Relaxed structures: F-43m AlSb(110) on Pm-3m Mg3NF3(100)

2 cells of AlSb(110) on 3 of Mg3NF3(100), with [1-10] along [010]; the film is strained by +1.7% and −4.1% in the plane and +0.3% along its normal. The learned potential PET-MAD placed the film on the substrate, for up to three pairs of terminations. DFT then relaxed up to 6 Å on each side of the interface, with the rest of the substrate held and the rest of the film rigid, and the same atoms of each slab alone.

The strained slab of F-43m AlSb(110) alone (22 Al and 22 Sb atoms), relaxed in r2SCAN+rVV10:
44
Lattice="4.1812 0 0 0 12.5437 0 0 0 35.84" pbc="T T F"
Sb 4.18 1.091 6.725
Sb 4.18 7.363 6.725
Al 2.089 2.41 7.562
Al 2.09 8.681 7.562
Al 0 6.075 9.077
Al 0 12.347 9.077
Sb 2.091 4.455 9.215
Sb 2.091 10.726 9.215
Sb 0 1.271 11.336
Sb 0.001 7.543 11.336
Al 2.091 2.891 11.386
Al 2.091 9.163 11.386
Sb 2.088 4.432 13.547
Al 0.001 6.043 13.547
Sb 2.088 10.704 13.547
Al 0.001 12.314 13.547
Sb 4.179 1.296 15.733
Al 2.091 2.907 15.733
Sb 4.179 7.568 15.733
Al 2.091 9.178 15.733
Sb 2.088 4.432 17.918
Al 0.001 6.043 17.919
Sb 2.088 10.704 17.918
Al 0.001 12.314 17.919
Sb 4.179 1.296 20.104
Al 2.091 2.907 20.104
Sb 4.179 7.568 20.104
Al 2.091 9.178 20.104
Sb 2.088 4.432 22.29
Al 0.001 6.043 22.29
Sb 2.088 10.704 22.29
Al 0.001 12.314 22.29
Al 2.094 2.886 24.449
Al 2.094 9.158 24.449
Sb 0.003 1.267 24.497
Sb 0.003 7.539 24.497
Sb 2.094 4.446 26.61
Sb 2.094 10.718 26.61
Al 0.005 6.073 26.758
Al 0.005 12.345 26.758
Al 2.089 2.402 28.259
Al 2.089 8.674 28.259
Sb 4.179 1.095 29.101
Sb 4.179 7.367 29.101

The interface (22 Al, 45 F, 45 Mg, 15 N and 22 Sb atoms), relaxed in r2SCAN+rVV10:
149
Lattice="4.1812 0 0 0 12.5437 0 0 0 57.6" pbc="T T F"
F 4.177 4.178 6.598
F 4.177 8.36 6.598
F 4.177 12.541 6.598
N 2.085 2.088 6.847
Mg 4.176 2.087 6.808
Mg 2.086 4.178 6.809
N 2.085 6.269 6.847
Mg 4.176 6.269 6.808
Mg 2.086 8.359 6.809
Mg 4.176 10.45 6.808
N 2.085 10.45 6.847
Mg 2.086 12.54 6.809
Mg 2.087 2.088 8.939
F 4.178 2.087 8.945
F 2.086 4.179 8.946
Mg 2.087 6.269 8.939
F 4.178 6.269 8.945
F 2.086 8.36 8.946
F 4.178 10.45 8.945
Mg 2.087 10.45 8.939
F 2.086 12.541 8.946
N 2.09 2.09 11.048
Mg 4.18 2.089 11.041
Mg 2.091 4.18 11.039
N 2.09 6.271 11.048
Mg 4.18 6.27 11.041
Mg 2.091 8.361 11.039
N 2.09 10.452 11.048
Mg 4.18 10.451 11.041
Mg 2.091 12.542 11.039
F 0 0 11.052
F 0 4.181 11.052
F 0 8.362 11.052
F 2.091 0 13.143
F 0 2.091 13.143
Mg 2.091 2.091 13.143
F 2.091 4.181 13.143
F 0 6.272 13.143
Mg 2.091 6.272 13.143
F 2.091 8.362 13.143
F 0 10.453 13.143
Mg 2.091 10.453 13.143
F 0 0 15.233
Mg 2.091 0 15.233
Mg 0 2.091 15.233
N 2.091 2.091 15.233
F 0 4.181 15.233
Mg 2.091 4.181 15.233
Mg 0 6.272 15.233
N 2.091 6.272 15.233
F 0 8.362 15.233
Mg 2.091 8.362 15.233
Mg 0 10.453 15.233
N 2.091 10.453 15.233
F 2.091 0 17.324
F 0 2.091 17.324
Mg 2.091 2.091 17.324
F 2.091 4.181 17.324
F 0 6.272 17.324
Mg 2.091 6.272 17.324
F 2.091 8.362 17.324
F 0 10.453 17.324
Mg 2.091 10.453 17.324
F 0 0 19.414
Mg 2.091 0 19.414
Mg 0 2.091 19.414
N 2.091 2.091 19.414
F 0 4.181 19.414
Mg 2.091 4.181 19.414
Mg 0 6.272 19.414
N 2.091 6.272 19.414
F 0 8.362 19.414
Mg 2.091 8.362 19.414
Mg 0 10.453 19.414
N 2.091 10.453 19.414
F 0.001 2.088 21.511
Mg 2.091 2.088 21.504
F 2.091 4.183 21.511
F 0.001 6.275 21.518
Mg 2.091 6.279 21.513
F 2.091 8.364 21.521
Mg 2.091 10.446 21.518
F 0.001 10.451 21.524
F 2.091 12.538 21.516
F 0.002 0.002 23.598
Mg 0.002 2.088 23.609
N 2.092 2.089 23.589
F 0.002 4.175 23.59
Mg 2.092 4.182 23.605
Mg 0.002 6.272 23.631
N 2.092 6.271 23.609
F 0.002 8.362 23.616
Mg 2.092 8.36 23.644
Mg 0.002 10.452 23.642
N 2.092 10.45 23.622
Mg 2.092 12.54 23.618
Mg 2.093 2.106 25.623
F 2.092 0.046 25.702
F 2.092 4.143 25.69
Mg 2.093 6.249 25.662
F 0.003 6.265 25.735
Mg 2.093 10.44 25.681
F 0.002 2.079 25.789
F 2.093 8.356 25.767
F 0.003 10.463 25.753
Sb 2.126 5.674 28.738
Sb 2.121 11.794 28.65
Al 0.03 0.618 29.378
Al 0.035 7.024 29.488
Al 2.123 4.272 31.001
Sb 0.032 2.643 31.082
Al 2.125 10.613 31.06
Sb 0.034 9.005 31.193
Al 0.035 1.142 33.306
Sb 2.125 5.751 33.257
Al 0.035 7.379 33.319
Sb 2.126 12.075 33.297
Sb 0.034 2.66 35.481
Al 2.127 4.271 35.482
Sb 0.034 8.932 35.481
Al 2.127 10.543 35.482
Al 0.037 1.135 37.667
Sb 2.124 5.796 37.667
Al 0.037 7.407 37.667
Sb 2.124 12.068 37.667
Sb 0.034 2.66 39.853
Al 2.127 4.271 39.853
Sb 0.034 8.932 39.853
Al 2.127 10.543 39.853
Al 0.037 1.135 42.039
Sb 2.124 5.796 42.038
Al 0.037 7.407 42.039
Sb 2.124 12.068 42.038
Sb 0.034 2.66 44.224
Al 2.127 4.271 44.224
Sb 0.034 8.932 44.224
Al 2.127 10.543 44.224
Al 0.039 1.114 46.383
Sb 2.129 5.767 46.432
Al 0.039 7.386 46.383
Sb 2.129 12.039 46.432
Sb 0.039 2.674 48.544
Sb 0.039 8.946 48.544
Al 2.132 4.301 48.693
Al 2.132 10.573 48.693
Al 0.034 0.63 50.193
Al 0.034 6.902 50.193
Sb 2.125 5.595 51.035
Sb 2.125 11.867 51.035
